Relaxed point defects in Mo3Ge2Si4 (Fmmm)

Each is one defect in a periodic cell, named by the atoms that it adds and removes. Nearby atoms may have rearranged, and its site needn't be the most stable one. Unless it was free, the lattice is the bulk crystal's, which may come from another functional.

One interstitial H atom (Ge8HMo12Si16), relaxed in r2SCAN with the lattice free:
37
Lattice="0 0.0007 7.9481 0.0036 6.902 -11.9216 -9.1972 -0.0049 -0.0001" pbc="T T T"
Ge -2.372 6.765 -10.559
Ge -6.889 6.862 -10.592
Ge -9.18 6.852 -9.246
Ge -4.615 6.867 -9.239
Mo -6.892 6.862 -7.933
Mo -2.29 6.865 -7.942
Si -6.879 4.543 -6.642
Si -2.294 4.54 -6.64
Ge -9.192 6.87 -6.624
Ge -4.59 6.863 -6.615
Si -4.592 4.537 -5.252
Ge -6.889 6.866 -5.281
Ge -2.3 6.863 -5.288
Si -0.003 4.572 -5.238
Mo -9.187 2.298 -3.973
Mo -4.591 2.294 -3.959
Mo -6.891 4.536 -3.96
Mo -2.293 4.534 -3.962
Mo -9.187 6.861 -3.965
Mo -4.591 6.867 -3.961
Si -6.891 2.291 -2.669
Si -2.29 2.287 -2.675
Si -9.186 4.533 -2.668
Si -4.603 4.531 -2.667
Si -9.174 2.305 -1.306
Si -4.59 2.288 -1.283
Si -6.889 4.537 -1.279
Si -2.289 4.515 -1.27
Mo -6.893 2.292 0.012
Mo -2.295 2.298 0.007
Mo -9.192 4.53 0.012
Mo -4.59 4.53 0.015
H -1.033 1.242 0.854
Si -4.592 2.29 1.304
Si -9.063 2.407 1.369
Si -6.859 2.285 2.711
Si -2.316 2.298 2.706
